Relaxed structures from a DFT study of these cases:
- a 2-atom Mn cluster on bare cubic TaN(100), distorted
- a single Mn adatom on bare cubic TaN(100), distorted
- a 3-atom Mn cluster on bare cubic TaN(100), distorted
- a 4-atom Mn cluster on bare cubic TaN(100), distorted
- a 5-atom Mn cluster on bare cubic TaN(100), distorted
- a 6-atom Mn cluster on bare cubic TaN(100), distorted

They can include metastable forms and reference structures, such as a clean host or a free molecule. Learned potentials proposed many of the starting structures, and made any amorphous part.

A slab (Mn6N48Ta48, net moment 4.5 μB), relaxed in PBEsol with the first 32 atoms held:
102
Lattice="12.4087 0 0 0 12.4087 0 0 0 23.4" pbc="T T F"
N 0 0 2
N 3.102 0 2
N 6.204 0 2
N 9.307 0 2
Ta 1.551 1.551 2
Ta 4.653 1.551 2
Ta 7.755 1.551 2
Ta 10.858 1.551 2
N 0 3.102 2
N 3.102 3.102 2
N 6.204 3.102 2
N 9.307 3.102 2
Ta 1.551 4.653 2
Ta 4.653 4.653 2
Ta 7.755 4.653 2
Ta 10.858 4.653 2
N 0 6.204 2
N 3.102 6.204 2
N 6.204 6.204 2
N 9.307 6.204 2
Ta 1.551 7.755 2
Ta 4.653 7.755 2
Ta 7.755 7.755 2
Ta 10.858 7.755 2
N 0 9.306 2
N 3.102 9.306 2
N 6.204 9.306 2
N 9.307 9.306 2
Ta 1.551 10.858 2
Ta 4.653 10.858 2
Ta 7.755 10.858 2
Ta 10.858 10.858 2
Ta 2.966 0.005 4.147
N 4.679 1.393 4.097
N 10.858 1.37 4.113
N 1.559 1.717 4.139
N 7.757 1.707 4.134
Ta 3.261 3.099 4.125
Ta 6.061 3.146 4.109
N 1.553 4.476 4.124
N 7.773 4.508 4.145
N 4.611 4.828 4.087
N 10.845 4.815 4.11
Ta 2.936 6.202 4.148
Ta 9.15 6.202 4.144
N 4.601 7.587 4.114
N 10.845 7.594 4.119
N 1.571 7.939 4.117
N 7.777 7.914 4.143
Ta 9.453 9.308 4.149
N 1.569 10.692 4.121
N 7.751 10.663 4.119
N 4.669 11.016 4.136
N 10.873 11.023 4.108
Ta 6.366 12.396 4.135
Ta 0.148 0.007 4.199
Ta 9.443 3.09 4.159
Ta 12.289 3.082 4.194
Ta 0.119 6.206 4.196
Ta 6.289 6.188 4.196
Ta 3.277 9.322 4.153
Ta 6.068 9.289 4.201
Ta 12.29 9.313 4.193
Ta 9.172 12.389 4.184
Ta 10.908 1.548 6.2
N 6.284 3.061 6.189
Ta 10.896 4.642 6.195
Ta 1.435 4.745 6.23
Ta 1.467 7.73 6.2
Ta 4.749 7.697 6.231
Ta 7.642 7.686 6.247
Ta 10.913 7.773 6.208
Ta 1.453 10.864 6.22
Ta 7.84 10.882 6.227
Ta 10.897 10.856 6.2
Ta 1.478 1.516 6.318
Ta 7.897 1.498 6.322
Ta 4.653 1.563 6.283
N 3.049 3.18 6.268
Ta 4.666 4.752 6.3
Ta 7.66 4.782 6.341
Ta 4.693 10.78 6.308
N 3.068 12.35 6.347
N 6.244 12.384 6.288
N 9.332 3.128 6.416
N 3.059 6.245 6.397
N 9.305 6.216 6.437
N 3.107 9.273 6.387
N 9.318 9.275 6.448
N 0.004 3.108 6.542
N 6.247 9.313 6.516
N 9.395 12.386 6.516
N 12.346 6.225 6.631
N -0.001 9.307 6.601
N 12.385 12.399 6.611
N 6.212 6.276 7.099
Mn 6.078 2.93 8.028
Mn 3.533 3.028 8.143
Mn 6.013 0.311 8.163
Mn 3.437 0.361 8.215
Mn 5.799 5.114 8.62
Mn 4.88 1.829 9.613

A slab (Mn6N48Ta48, net moment 0.3 μB), relaxed in PBEsol with the first 32 atoms held:
102
Lattice="12.4087 0 0 0 12.4087 0 0 0 23.4" pbc="T T F"
N 0 0 2
N 3.102 0 2
N 6.204 0 2
N 9.307 0 2
Ta 1.551 1.551 2
Ta 4.653 1.551 2
Ta 7.755 1.551 2
Ta 10.858 1.551 2
N 0 3.102 2
N 3.102 3.102 2
N 6.204 3.102 2
N 9.307 3.102 2
Ta 1.551 4.653 2
Ta 4.653 4.653 2
Ta 7.755 4.653 2
Ta 10.858 4.653 2
N 0 6.204 2
N 3.102 6.204 2
N 6.204 6.204 2
N 9.307 6.204 2
Ta 1.551 7.755 2
Ta 4.653 7.755 2
Ta 7.755 7.755 2
Ta 10.858 7.755 2
N 0 9.306 2
N 3.102 9.306 2
N 6.204 9.306 2
N 9.307 9.306 2
Ta 1.551 10.858 2
Ta 4.653 10.858 2
Ta 7.755 10.858 2
Ta 10.858 10.858 2
N 4.637 1.446 4.039
Ta 0.102 0.003 4.14
Ta 2.91 0.012 4.136
Ta 9.104 0.001 4.134
N 10.826 1.38 4.077
N 1.558 1.719 4.147
N 7.771 1.71 4.142
Ta 3.279 3.18 4.088
N 1.588 4.537 4.101
N 7.855 4.493 4.123
Ta 6.379 6.143 4.126
Ta 3.002 6.267 4.141
N 4.739 7.601 4.077
N 10.904 7.591 4.121
N 1.505 7.93 4.098
N 7.688 7.928 4.065
Ta 9.431 9.253 4.144
N 1.577 10.7 4.129
N 7.772 10.683 4.082
N 10.775 11.002 4.106
Ta 6.252 0.01 4.2
Ta 6.156 3.125 4.249
Ta 9.487 3.123 4.157
Ta 12.332 3.123 4.203
N 4.668 4.846 4.173
N 10.859 4.835 4.162
Ta 0.139 6.183 4.205
Ta 9.187 6.23 4.168
Ta 3.23 9.29 4.185
Ta 12.287 9.321 4.205
Ta 6.03 9.378 4.156
N 4.559 11.026 4.166
Ta 7.805 7.74 6.134
Ta 10.768 1.535 6.231
Ta 4.511 1.628 6.197
N 3.055 3.193 6.19
Ta 1.517 7.799 6.195
Ta 10.946 7.789 6.216
Ta 4.606 7.915 6.154
Ta 1.461 10.765 6.229
Ta 7.807 10.769 6.219
Ta 10.93 10.757 6.193
N 2.923 0.012 6.263
Ta 7.816 4.575 6.324
Ta 1.677 4.811 6.3
N 6.207 6.396 6.301
Ta 7.565 1.219 6.392
Ta 1.252 1.689 6.369
N 9.209 3.039 6.371
Ta 11.108 4.444 6.363
Ta 4.866 4.7 6.434
N 9.351 6.147 6.376
N 3.201 6.308 6.406
Ta 4.914 11.035 6.405
N 9.347 12.338 6.371
N 12.359 12.368 6.426
N 12.395 6.231 6.497
N 6.22 9.284 6.451
N 9.351 9.254 6.518
N 3.122 9.414 6.451
N 0.004 9.268 6.701
N 11.836 2.688 7.455
N 6.737 11.881 7.456
N 6.455 4.258 7.704
Mn 5.599 2.749 8.047
Mn 3.229 0.356 8.108
Mn 3.041 2.87 8.051
Mn 5.534 0.549 8.204
Mn 0.799 3.531 8.267
Mn 4.215 1.868 9.64

A slab (Mn6N48Ta48, net moment 26.5 μB), relaxed in r2SCAN+rVV10 with the first 32 atoms held:
102
Lattice="12.4087 0 0 0 12.4087 0 0 0 23.4" pbc="T T F"
N 0 0 2
N 3.102 0 2
N 6.204 0 2
N 9.307 0 2
Ta 1.551 1.551 2
Ta 4.653 1.551 2
Ta 7.755 1.551 2
Ta 10.858 1.551 2
N 0 3.102 2
N 3.102 3.102 2
N 6.204 3.102 2
N 9.307 3.102 2
Ta 1.551 4.653 2
Ta 4.653 4.653 2
Ta 7.755 4.653 2
Ta 10.858 4.653 2
N 0 6.204 2
N 3.102 6.204 2
N 6.204 6.204 2
N 9.307 6.204 2
Ta 1.551 7.755 2
Ta 4.653 7.755 2
Ta 7.755 7.755 2
Ta 10.858 7.755 2
N 0 9.306 2
N 3.102 9.306 2
N 6.204 9.306 2
N 9.307 9.306 2
Ta 1.551 10.858 2
Ta 4.653 10.858 2
Ta 7.755 10.858 2
Ta 10.858 10.858 2
Ta 6.386 0.014 4.139
N 4.676 1.389 4.144
N 10.897 1.359 4.112
N 1.54 1.729 4.125
N 7.752 1.724 4.11
Ta 6.045 3.118 4.123
Ta 9.489 3.079 4.12
Ta 12.229 3.11 4.14
N 1.551 4.479 4.121
N 7.767 4.489 4.131
N 4.651 4.829 4.12
N 10.845 4.821 4.13
Ta 0.157 6.19 4.122
Ta 6.383 6.198 4.141
Ta 9.124 6.231 4.119
N 4.661 7.576 4.125
N 10.862 7.587 4.111
N 1.529 7.92 4.146
N 7.712 7.949 4.115
Ta 6.024 9.312 4.131
Ta 12.229 9.297 4.136
N 1.538 10.669 4.141
N 4.669 11.048 4.134
N 10.866 11.027 4.149
Ta 0.175 12.402 4.131
Ta 2.993 0.009 4.233
Ta 3.214 9.299 4.231
N 7.742 10.688 4.151
Ta 9.197 0.016 4.281
Ta 3.234 3.119 4.271
Ta 2.97 6.189 4.275
Ta 9.412 9.292 4.282
Ta 1.647 1.446 6.241
Ta 4.559 7.857 6.239
Ta 4.564 10.841 6.231
Ta 10.792 10.821 6.235
Ta 1.636 10.883 6.235
Ta 7.817 10.893 6.236
Ta 7.816 1.44 6.32
Ta 4.535 1.55 6.275
N 0.047 3.046 6.273
N 6.196 3.058 6.258
N 9.261 3.092 6.251
Ta 4.549 4.602 6.335
Ta 1.654 4.71 6.338
N 0.002 6.249 6.258
N 9.35 6.213 6.251
N 6.16 6.261 6.274
Ta 1.667 7.743 6.278
Ta 10.792 7.87 6.321
Ta 10.763 1.513 6.351
Ta 10.825 4.64 6.436
Ta 7.788 4.665 6.436
Ta 7.85 7.796 6.354
N 0.017 9.337 6.4
N 6.191 9.335 6.394
N 0.01 12.381 6.395
N 6.186 12.378 6.403
N 3.024 3.074 6.611
N 3.183 6.232 6.619
N 3.062 9.335 6.725
N 9.261 9.374 6.672
N 9.349 12.344 6.668
N 3.138 12.379 6.743
Mn 9.29 3.146 8.314
Mn 6.397 3.21 8.297
Mn 12.159 3.245 8.283
Mn 6.454 6.062 8.284
Mn 12.215 6.1 8.299
Mn 9.322 6.159 8.313

A slab (Mn6N48Ta48, net moment 22.8 μB), relaxed in RPBE with the first 32 atoms held:
102
Lattice="12.4087 0 0 0 12.4087 0 0 0 23.4" pbc="T T F"
N 0 0 2
N 3.102 0 2
N 6.204 0 2
N 9.307 0 2
Ta 1.551 1.551 2
Ta 4.653 1.551 2
Ta 7.755 1.551 2
Ta 10.858 1.551 2
N 0 3.102 2
N 3.102 3.102 2
N 6.204 3.102 2
N 9.307 3.102 2
Ta 1.551 4.653 2
Ta 4.653 4.653 2
Ta 7.755 4.653 2
Ta 10.858 4.653 2
N 0 6.204 2
N 3.102 6.204 2
N 6.204 6.204 2
N 9.307 6.204 2
Ta 1.551 7.755 2
Ta 4.653 7.755 2
Ta 7.755 7.755 2
Ta 10.858 7.755 2
N 0 9.306 2
N 3.102 9.306 2
N 6.204 9.306 2
N 9.307 9.306 2
Ta 1.551 10.858 2
Ta 4.653 10.858 2
Ta 7.755 10.858 2
Ta 10.858 10.858 2
Ta 9.455 3.075 4.146
Ta 9.151 6.229 4.145
Ta 6.351 0.007 4.195
N 4.671 1.406 4.178
N 10.879 1.379 4.174
N 1.54 1.707 4.166
N 7.743 1.707 4.171
Ta 6.064 3.118 4.174
Ta 12.251 3.103 4.173
N 1.546 4.49 4.171
N 7.767 4.502 4.185
N 4.651 4.814 4.171
N 10.839 4.802 4.186
Ta 0.134 6.187 4.174
Ta 6.354 6.201 4.173
N 4.656 7.597 4.166
N 10.863 7.597 4.171
N 1.526 7.898 4.178
N 7.726 7.925 4.172
Ta 6.059 9.311 4.185
Ta 12.255 9.297 4.196
N 1.532 10.695 4.18
N 7.759 10.702 4.175
N 4.665 11.017 4.18
N 10.847 11.011 4.174
Ta 0.138 12.402 4.186
Ta 3.008 0 4.258
Ta 9.194 0.024 4.319
Ta 3.212 3.114 4.299
Ta 2.985 6.19 4.298
Ta 3.189 9.305 4.258
Ta 9.411 9.28 4.316
Ta 1.645 1.442 6.335
N 9.276 3.092 6.327
N 9.323 6.211 6.327
Ta 4.546 7.862 6.336
Ta 4.558 10.849 6.334
Ta 10.806 10.831 6.312
Ta 1.633 10.86 6.333
Ta 7.795 10.88 6.312
Ta 4.54 1.504 6.35
Ta 7.795 1.451 6.427
Ta 10.78 1.492 6.45
N 0.037 3.044 6.354
N 6.175 3.05 6.36
Ta 4.553 4.617 6.421
Ta 1.639 4.685 6.421
N 0.016 6.252 6.36
N 6.153 6.259 6.354
Ta 1.652 7.801 6.35
Ta 7.821 7.811 6.448
Ta 10.804 7.851 6.426
Ta 10.829 4.642 6.525
Ta 7.771 4.661 6.526
N 0.014 9.335 6.54
N 6.182 9.336 6.52
N 0.009 12.376 6.52
N 6.176 12.375 6.536
N 3.052 3.065 6.708
N 3.139 6.239 6.707
N 9.274 9.369 6.775
N 9.326 12.343 6.77
N 3.078 9.337 6.934
N 3.112 12.375 6.928
Mn 9.294 3.139 8.388
Mn 6.436 3.26 8.379
Mn 12.142 3.258 8.356
Mn 6.458 6.044 8.356
Mn 12.163 6.043 8.378
Mn 9.304 6.162 8.39

A slab (Mn6N48Ta48, net moment 7.1 μB), relaxed in r2SCAN+rVV10 with the first 32 atoms held:
102
Lattice="12.4087 0 0 0 12.4087 0 0 0 23.4" pbc="T T F"
N 0 0 2
N 3.102 0 2
N 6.204 0 2
N 9.307 0 2
Ta 1.551 1.551 2
Ta 4.653 1.551 2
Ta 7.755 1.551 2
Ta 10.858 1.551 2
N 0 3.102 2
N 3.102 3.102 2
N 6.204 3.102 2
N 9.307 3.102 2
Ta 1.551 4.653 2
Ta 4.653 4.653 2
Ta 7.755 4.653 2
Ta 10.858 4.653 2
N 0 6.204 2
N 3.102 6.204 2
N 6.204 6.204 2
N 9.307 6.204 2
Ta 1.551 7.755 2
Ta 4.653 7.755 2
Ta 7.755 7.755 2
Ta 10.858 7.755 2
N 0 9.306 2
N 3.102 9.306 2
N 6.204 9.306 2
N 9.307 9.306 2
Ta 1.551 10.858 2
Ta 4.653 10.858 2
Ta 7.755 10.858 2
Ta 10.858 10.858 2
Ta 2.942 0.026 4.144
Ta 6.384 0.006 4.129
N 4.693 1.399 4.122
N 1.56 1.743 4.126
N 7.734 1.737 4.108
Ta 3.299 3.089 4.142
Ta 6.045 3.175 4.126
N 1.563 4.463 4.115
N 10.823 4.823 4.122
N 4.564 4.853 4.098
Ta 2.878 6.21 4.141
Ta 9.134 6.225 4.103
N 4.568 7.593 4.13
N 1.591 7.962 4.107
Ta 9.452 9.316 4.134
N 1.588 10.699 4.123
N 7.749 10.669 4.115
N 10.865 11.034 4.116
N 4.674 11.066 4.106
Ta 0.167 0.008 4.207
Ta 9.165 -0.001 4.204
N 10.876 1.365 4.158
Ta 9.445 3.07 4.157
N 7.79 4.523 4.166
Ta 0.125 6.215 4.206
Ta 6.266 6.196 4.25
N 10.834 7.591 4.172
N 7.757 7.93 4.16
Ta 6.045 9.31 4.232
Ta 12.311 9.309 4.225
Ta 3.301 9.357 4.176
Ta 12.294 3.09 4.258
Ta 10.951 1.585 6.236
N 6.306 3.068 6.234
Ta 10.898 4.566 6.211
Ta 1.418 4.733 6.229
Ta 1.438 7.818 6.214
Ta 1.432 10.786 6.247
Ta 10.969 10.794 6.223
Ta 7.821 10.915 6.248
Ta 7.882 1.431 6.306
Ta 1.447 1.565 6.312
N 3.073 3.194 6.275
Ta 4.727 4.772 6.306
Ta 4.746 7.663 6.254
Ta 7.604 7.672 6.268
Ta 10.952 7.854 6.257
Ta 4.696 10.751 6.298
N 3.055 12.374 6.305
N 6.187 12.379 6.268
Ta 4.689 1.584 6.364
N 9.318 3.11 6.405
Ta 7.591 4.829 6.393
N 3.039 6.245 6.364
N 9.282 6.207 6.374
N 3.106 9.26 6.413
N 9.315 9.29 6.432
N 6.246 9.303 6.543
N 9.456 12.371 6.465
N 12.328 6.231 6.599
N 12.403 12.395 6.603
N 0.016 3.131 6.664
N 0.004 9.306 6.859
N 6.182 6.319 7.205
Mn 6.263 2.92 8.174
Mn 6.096 0.158 8.287
Mn 3.333 0.269 8.294
Mn 3.407 3.123 8.261
Mn 5.733 5.236 8.865
Mn 4.847 1.822 9.922

A slab (Mn6N48Ta48, net moment 5.5 μB), relaxed in RPBE with the first 32 atoms held:
102
Lattice="12.4087 0 0 0 12.4087 0 0 0 23.4" pbc="T T F"
N 0 0 2
N 3.102 0 2
N 6.204 0 2
N 9.307 0 2
Ta 1.551 1.551 2
Ta 4.653 1.551 2
Ta 7.755 1.551 2
Ta 10.858 1.551 2
N 0 3.102 2
N 3.102 3.102 2
N 6.204 3.102 2
N 9.307 3.102 2
Ta 1.551 4.653 2
Ta 4.653 4.653 2
Ta 7.755 4.653 2
Ta 10.858 4.653 2
N 0 6.204 2
N 3.102 6.204 2
N 6.204 6.204 2
N 9.307 6.204 2
Ta 1.551 7.755 2
Ta 4.653 7.755 2
Ta 7.755 7.755 2
Ta 10.858 7.755 2
N 0 9.306 2
N 3.102 9.306 2
N 6.204 9.306 2
N 9.307 9.306 2
Ta 1.551 10.858 2
Ta 4.653 10.858 2
Ta 7.755 10.858 2
Ta 10.858 10.858 2
Ta 6.066 3.154 4.149
N 4.598 4.824 4.143
Ta 2.964 0.009 4.184
N 4.683 1.398 4.173
N 10.854 1.377 4.17
N 1.558 1.713 4.18
N 7.745 1.706 4.163
Ta 3.264 3.09 4.167
Ta 9.434 3.085 4.209
N 1.558 4.473 4.162
N 7.781 4.528 4.214
N 10.838 4.803 4.169
Ta 2.929 6.206 4.183
Ta 9.161 6.22 4.156
N 4.602 7.607 4.168
N 10.855 7.599 4.19
N 1.569 7.929 4.161
N 7.752 7.906 4.212
Ta 3.258 9.335 4.204
Ta 9.434 9.296 4.196
N 1.567 10.71 4.163
N 7.752 10.669 4.159
N 4.665 11.023 4.178
N 10.86 11.008 4.158
Ta 6.359 12.397 4.192
Ta 9.173 12.391 4.229
Ta 0.131 0.004 4.263
Ta 12.305 3.082 4.292
Ta 0.106 6.203 4.26
Ta 6.277 6.191 4.285
Ta 6.074 9.3 4.321
Ta 12.309 9.305 4.266
Ta 10.933 1.559 6.305
N 6.276 3.074 6.276
N 3.07 3.18 6.344
Ta 10.899 4.621 6.297
Ta 1.436 4.742 6.323
Ta 1.451 7.795 6.305
Ta 10.93 7.821 6.338
Ta 1.431 10.812 6.326
Ta 7.805 10.834 6.318
Ta 10.931 10.819 6.315
Ta 1.454 1.533 6.419
Ta 7.889 1.499 6.412
Ta 4.659 1.57 6.438
Ta 4.7 4.766 6.413
Ta 4.747 7.701 6.352
Ta 7.639 7.697 6.367
Ta 4.688 10.762 6.415
N 3.054 12.355 6.422
N 6.232 12.372 6.391
N 9.323 3.131 6.494
Ta 7.612 4.813 6.487
N 3.051 6.25 6.462
N 9.303 6.208 6.5
N 3.1 9.271 6.523
N 9.313 9.272 6.589
N 9.388 12.372 6.572
N 0.006 3.123 6.737
N 6.242 9.311 6.719
N 12.349 6.23 6.768
N 12.386 12.391 6.773
N 12.399 9.307 6.944
N 6.203 6.312 7.324
Mn 6.199 2.916 8.196
Mn 3.462 3.098 8.333
Mn 3.377 0.341 8.412
Mn 6.045 0.265 8.365
Mn 5.695 5.155 8.901
Mn 4.896 1.926 9.953
